Relaxed structures from a DFT study of CuI adsorbed on Al-terminated θ-CuAl2(001)

They can include metastable forms and reference structures, such as a clean host or a free molecule. Learned potentials proposed many of the starting structures, and made any amorphous part.

A slab (Al64Cu25I), relaxed in rev-vdW-DF2 with the first 48 atoms held:
90
Lattice="12.0884 0 0 0 12.0884 0 0 0 22.5" pbc="T T F"
Al 3.979 0.957 6
Al 10.023 0.957 6
Al 0.957 2.065 6
Al 7.001 2.065 6
Al 5.088 3.979 6
Al 11.132 3.979 6
Al 2.065 5.088 6
Al 8.11 5.088 6
Al 3.979 7.001 6
Al 10.023 7.001 6
Al 0.957 8.11 6
Al 7.001 8.11 6
Al 5.088 10.023 6
Al 11.132 10.023 6
Al 2.065 11.132 6
Al 8.11 11.132 6
Cu 0 0 7.218
Cu 6.044 0 7.218
Cu 3.022 3.022 7.218
Cu 9.066 3.022 7.218
Cu 0 6.044 7.218
Cu 6.044 6.044 7.218
Cu 3.022 9.066 7.218
Cu 9.066 9.066 7.218
Al 2.065 0.957 8.435
Al 8.11 0.957 8.435
Al 5.088 2.065 8.435
Al 11.132 2.065 8.435
Al 0.957 3.979 8.435
Al 7.001 3.979 8.435
Al 3.979 5.088 8.435
Al 10.023 5.088 8.435
Al 2.065 7.001 8.435
Al 8.11 7.001 8.435
Al 5.088 8.11 8.435
Al 11.132 8.11 8.435
Al 0.957 10.023 8.435
Al 7.001 10.023 8.435
Al 3.979 11.132 8.435
Al 10.023 11.132 8.435
Cu 0 0 9.653
Cu 6.044 0 9.653
Cu 3.022 3.022 9.653
Cu 9.066 3.022 9.653
Cu 0 6.044 9.653
Cu 6.044 6.044 9.653
Cu 3.022 9.066 9.653
Cu 9.066 9.066 9.653
Al 10.008 0.941 10.81
Al 3.968 0.954 10.821
Al 0.923 2.081 10.813
Al 5.111 3.971 10.799
Al 11.12 3.989 10.842
Al 2.079 5.099 10.812
Al 8.119 5.098 10.819
Al 3.974 6.991 10.826
Al 10.023 6.985 10.814
Al 0.94 8.124 10.823
Al 6.991 8.139 10.809
Al 5.1 10.031 10.822
Al 11.132 10.023 10.831
Al 2.072 11.144 10.814
Al 8.115 11.149 10.787
Al 6.99 2.062 10.851
Cu 9.027 2.986 12.041
Cu 6.04 0.041 12.148
Cu 12.06 0.011 12.138
Cu 3.003 3.022 12.115
Cu 12.086 6.039 12.137
Cu 6.059 6.077 12.124
Cu 3.025 9.061 12.132
Cu 9.069 9.065 12.114
Al 2.074 0.929 13.1
Al 5.118 2.17 13.085
Al 0.904 3.927 13.083
Al 4.004 5.076 13.129
Al 2.135 6.927 13.087
Al 8.195 6.944 13.058
Al 11.159 8.135 13.113
Al 5.175 8.21 13.082
Al 0.919 9.995 13.103
Al 7.035 10.079 13.143
Al 3.937 11.171 13.103
Al 9.9 11.219 13.055
Al 11.102 2.065 13.207
Al 6.992 4.044 13.205
Al 10.082 5.071 13.286
Al 8.023 0.963 13.372
Cu 9.091 3.116 14.421
I 7.976 1.592 16.141

A slab (Al64Cu25I), relaxed in rev-vdW-DF2 with the first 48 atoms held:
90
Lattice="12.0884 0 0 0 12.0884 0 0 0 22.5" pbc="T T F"
Al 3.979 0.957 6
Al 10.023 0.957 6
Al 0.957 2.065 6
Al 7.001 2.065 6
Al 5.088 3.979 6
Al 11.132 3.979 6
Al 2.065 5.088 6
Al 8.11 5.088 6
Al 3.979 7.001 6
Al 10.023 7.001 6
Al 0.957 8.11 6
Al 7.001 8.11 6
Al 5.088 10.023 6
Al 11.132 10.023 6
Al 2.065 11.132 6
Al 8.11 11.132 6
Cu 0 0 7.218
Cu 6.044 0 7.218
Cu 3.022 3.022 7.218
Cu 9.066 3.022 7.218
Cu 0 6.044 7.218
Cu 6.044 6.044 7.218
Cu 3.022 9.066 7.218
Cu 9.066 9.066 7.218
Al 2.065 0.957 8.435
Al 8.11 0.957 8.435
Al 5.088 2.065 8.435
Al 11.132 2.065 8.435
Al 0.957 3.979 8.435
Al 7.001 3.979 8.435
Al 3.979 5.088 8.435
Al 10.023 5.088 8.435
Al 2.065 7.001 8.435
Al 8.11 7.001 8.435
Al 5.088 8.11 8.435
Al 11.132 8.11 8.435
Al 0.957 10.023 8.435
Al 7.001 10.023 8.435
Al 3.979 11.132 8.435
Al 10.023 11.132 8.435
Cu 0 0 9.653
Cu 6.044 0 9.653
Cu 3.022 3.022 9.653
Cu 9.066 3.022 9.653
Cu 0 6.044 9.653
Cu 6.044 6.044 9.653
Cu 3.022 9.066 9.653
Cu 9.066 9.066 9.653
Al 10.024 0.939 10.786
Al 3.996 0.967 10.82
Al 0.948 2.099 10.811
Al 5.095 3.972 10.833
Al 11.139 3.977 10.82
Al 2.071 5.113 10.801
Al 8.099 5.07 10.82
Al 3.954 6.996 10.801
Al 9.982 6.967 10.76
Al 6.968 8.119 10.812
Al 5.089 10.016 10.82
Al 8.127 11.13 10.786
Al 2.099 11.172 10.76
Al 7.004 2.062 10.859
Al 0.929 8.137 10.862
Al 11.102 10.053 10.897
Cu 12.076 0.043 12.102
Cu 3.026 3.046 12.129
Cu 6.02 6.04 12.129
Cu 0.009 6.074 12.124
Cu 2.992 9.057 12.124
Cu 9.023 9.079 12.102
Cu 6.095 0.002 12.154
Cu 9.064 2.971 12.154
Al 8.413 0.653 13.053
Al 2.103 0.941 13.09
Al 5.117 2.096 13.125
Al 11.21 2.14 13.097
Al 6.97 3.949 13.125
Al 0.965 4.021 13.14
Al 9.991 5.103 13.103
Al 3.826 5.24 13.056
Al 8.125 6.963 13.09
Al 5.045 8.101 13.14
Al 11.021 8.055 13.072
Al 6.926 9.945 13.097
Al 1.012 10.134 13.072
Al 3.963 11.164 13.103
Al 1.962 7.105 13.387
Al 10.329 10.826 13.572
Cu 11.783 9.372 14.967
I 1.356 7.71 16.062

A slab (Al64Cu25I), relaxed in rev-vdW-DF2 with the first 48 atoms held:
90
Lattice="12.0884 0 0 0 12.0884 0 0 0 22.5" pbc="T T F"
Al 3.979 0.957 6
Al 10.023 0.957 6
Al 0.957 2.065 6
Al 7.001 2.065 6
Al 5.088 3.979 6
Al 11.132 3.979 6
Al 2.065 5.088 6
Al 8.11 5.088 6
Al 3.979 7.001 6
Al 10.023 7.001 6
Al 0.957 8.11 6
Al 7.001 8.11 6
Al 5.088 10.023 6
Al 11.132 10.023 6
Al 2.065 11.132 6
Al 8.11 11.132 6
Cu 0 0 7.218
Cu 6.044 0 7.218
Cu 3.022 3.022 7.218
Cu 9.066 3.022 7.218
Cu 0 6.044 7.218
Cu 6.044 6.044 7.218
Cu 3.022 9.066 7.218
Cu 9.066 9.066 7.218
Al 2.065 0.957 8.435
Al 8.11 0.957 8.435
Al 5.088 2.065 8.435
Al 11.132 2.065 8.435
Al 0.957 3.979 8.435
Al 7.001 3.979 8.435
Al 3.979 5.088 8.435
Al 10.023 5.088 8.435
Al 2.065 7.001 8.435
Al 8.11 7.001 8.435
Al 5.088 8.11 8.435
Al 11.132 8.11 8.435
Al 0.957 10.023 8.435
Al 7.001 10.023 8.435
Al 3.979 11.132 8.435
Al 10.023 11.132 8.435
Cu 0 0 9.653
Cu 6.044 0 9.653
Cu 3.022 3.022 9.653
Cu 9.066 3.022 9.653
Cu 0 6.044 9.653
Cu 6.044 6.044 9.653
Cu 3.022 9.066 9.653
Cu 9.066 9.066 9.653
Al 3.961 0.938 10.807
Al 10.009 0.93 10.815
Al 0.945 2.073 10.815
Al 6.983 2.066 10.82
Al 5.088 3.961 10.82
Al 11.145 3.963 10.793
Al 2.064 5.104 10.816
Al 8.127 5.105 10.842
Al 3.952 6.987 10.815
Al 0.937 8.121 10.806
Al 6.986 8.122 10.793
Al 5.096 10.011 10.815
Al 11.143 10.003 10.806
Al 2.067 11.133 10.824
Al 8.126 11.131 10.816
Al 10.022 7 10.873
Cu 0 0.002 12.126
Cu 3.005 3.025 12.123
Cu 9.039 2.989 12.115
Cu 6.01 6.016 12.115
Cu 12.063 6.066 12.128
Cu 9.088 9.041 12.129
Cu 3.025 9.066 12.125
Cu 6.047 12.071 12.123
Al 2.097 0.927 13.1
Al 8.161 0.871 13.095
Al 5.081 2.058 13.113
Al 11.155 2.099 13.094
Al 6.929 3.907 13.096
Al 0.916 3.97 13.106
Al 10.029 4.979 13.117
Al 3.892 5.138 13.095
Al 2.044 7.008 13.135
Al 7.997 7.009 13.121
Al 5.12 8.132 13.094
Al 0.882 9.948 13.056
Al 6.992 9.982 13.106
Al 10.029 11.111 13.134
Al 3.949 11.163 13.1
Al 11.126 8.103 13.332
Cu 9.617 6.597 14.821
I 11.024 7.99 16.308

A slab (Al64Cu25I), relaxed in rev-vdW-DF2 with the first 48 atoms held:
90
Lattice="12.0884 0 0 0 12.0884 0 0 0 22.5" pbc="T T F"
Al 3.979 0.957 6
Al 10.023 0.957 6
Al 0.957 2.065 6
Al 7.001 2.065 6
Al 5.088 3.979 6
Al 11.132 3.979 6
Al 2.065 5.088 6
Al 8.11 5.088 6
Al 3.979 7.001 6
Al 10.023 7.001 6
Al 0.957 8.11 6
Al 7.001 8.11 6
Al 5.088 10.023 6
Al 11.132 10.023 6
Al 2.065 11.132 6
Al 8.11 11.132 6
Cu 0 0 7.218
Cu 6.044 0 7.218
Cu 3.022 3.022 7.218
Cu 9.066 3.022 7.218
Cu 0 6.044 7.218
Cu 6.044 6.044 7.218
Cu 3.022 9.066 7.218
Cu 9.066 9.066 7.218
Al 2.065 0.957 8.435
Al 8.11 0.957 8.435
Al 5.088 2.065 8.435
Al 11.132 2.065 8.435
Al 0.957 3.979 8.435
Al 7.001 3.979 8.435
Al 3.979 5.088 8.435
Al 10.023 5.088 8.435
Al 2.065 7.001 8.435
Al 8.11 7.001 8.435
Al 5.088 8.11 8.435
Al 11.132 8.11 8.435
Al 0.957 10.023 8.435
Al 7.001 10.023 8.435
Al 3.979 11.132 8.435
Al 10.023 11.132 8.435
Cu 0 0 9.653
Cu 6.044 0 9.653
Cu 3.022 3.022 9.653
Cu 9.066 3.022 9.653
Cu 0 6.044 9.653
Cu 6.044 6.044 9.653
Cu 3.022 9.066 9.653
Cu 9.066 9.066 9.653
Al 2.079 5.072 10.742
Al 3.985 6.987 10.745
Al 3.942 0.907 10.778
Al 9.994 0.944 10.809
Al 0.943 2.086 10.804
Al 6.979 2.085 10.804
Al 5.08 3.982 10.834
Al 11.143 3.982 10.807
Al 8.152 5.123 10.779
Al 10.054 7.007 10.814
Al 6.985 8.124 10.809
Al 5.079 10.01 10.819
Al 11.147 10.004 10.763
Al 2.052 11.1 10.812
Al 8.118 11.14 10.817
Al 0.933 8.112 10.911
Cu 12.046 0.065 12.091
Cu 3.023 2.987 12.12
Cu 9.051 3.019 12.114
Cu 6.043 6.04 12.127
Cu 9.053 9.068 12.117
Cu 6.039 12.084 12.115
Cu 0.059 6.067 12.176
Cu 2.967 8.968 12.233
Al 2.71 6.347 13.043
Al 2.084 0.892 13.088
Al 8.16 0.895 13.091
Al 5.112 2 13.089
Al 11.095 2.092 13.134
Al 0.891 3.888 13.075
Al 7.052 3.959 13.097
Al 10.018 5.083 13.109
Al 8.123 6.949 13.088
Al 5.194 8.203 13.075
Al 0.775 10.152 13.08
Al 3.946 11.124 13.118
Al 10.016 11.123 13.121
Al 7.019 10.065 13.151
Al 10.783 7.939 13.39
Al 4.487 4.548 13.542
Cu 1.084 7.905 13.703
I 11.607 7.622 15.959

A slab (Al64Cu25I), relaxed in rev-vdW-DF2 with the first 48 atoms held:
90
Lattice="12.0884 0 0 0 12.0884 0 0 0 22.5" pbc="T T F"
Al 3.979 0.957 6
Al 10.023 0.957 6
Al 0.957 2.065 6
Al 7.001 2.065 6
Al 5.088 3.979 6
Al 11.132 3.979 6
Al 2.065 5.088 6
Al 8.11 5.088 6
Al 3.979 7.001 6
Al 10.023 7.001 6
Al 0.957 8.11 6
Al 7.001 8.11 6
Al 5.088 10.023 6
Al 11.132 10.023 6
Al 2.065 11.132 6
Al 8.11 11.132 6
Cu 0 0 7.218
Cu 6.044 0 7.218
Cu 3.022 3.022 7.218
Cu 9.066 3.022 7.218
Cu 0 6.044 7.218
Cu 6.044 6.044 7.218
Cu 3.022 9.066 7.218
Cu 9.066 9.066 7.218
Al 2.065 0.957 8.435
Al 8.11 0.957 8.435
Al 5.088 2.065 8.435
Al 11.132 2.065 8.435
Al 0.957 3.979 8.435
Al 7.001 3.979 8.435
Al 3.979 5.088 8.435
Al 10.023 5.088 8.435
Al 2.065 7.001 8.435
Al 8.11 7.001 8.435
Al 5.088 8.11 8.435
Al 11.132 8.11 8.435
Al 0.957 10.023 8.435
Al 7.001 10.023 8.435
Al 3.979 11.132 8.435
Al 10.023 11.132 8.435
Cu 0 0 9.653
Cu 6.044 0 9.653
Cu 3.022 3.022 9.653
Cu 9.066 3.022 9.653
Cu 0 6.044 9.653
Cu 6.044 6.044 9.653
Cu 3.022 9.066 9.653
Cu 9.066 9.066 9.653
Al 3.953 0.931 10.772
Al 9.981 0.971 10.779
Al 0.939 2.069 10.804
Al 6.998 2.075 10.846
Al 5.097 3.977 10.847
Al 11.149 3.971 10.801
Al 2.096 5.064 10.785
Al 8.125 5.103 10.787
Al 3.993 6.959 10.779
Al 10.035 7.013 10.818
Al 6.993 8.127 10.801
Al 5.091 10.005 10.804
Al 2.05 11.116 10.797
Al 8.086 11.162 10.785
Al 0.958 8.105 10.861
Al 11.127 10.024 10.861
Cu 5.997 0.028 12.134
Cu 3.05 2.975 12.134
Cu 9.051 3.056 12.098
Cu 6.078 6.029 12.098
Cu 3.012 8.958 12.147
Cu 11.98 12.078 12.147
Cu 0.081 6.054 12.158
Cu 9.076 9.147 12.158
Al 1.99 0.864 13.085
Al 11.123 2.114 13.114
Al 0.946 3.921 13.114
Al 10.059 5.142 13.1
Al 2.465 6.585 13.068
Al 8.164 7.037 13.1
Al 5.136 8.101 13.113
Al 11.185 8.164 13.123
Al 0.955 10.021 13.144
Al 6.943 10.013 13.114
Al 3.887 11.056 13.086
Al 9.607 11.531 13.068
Al 4.673 1.651 13.443
Al 7.329 4.307 13.38
Al 7.68 1.428 13.527
Al 4.45 4.659 13.528
Cu 6.048 3.028 14.888
I 4.506 1.484 16.256
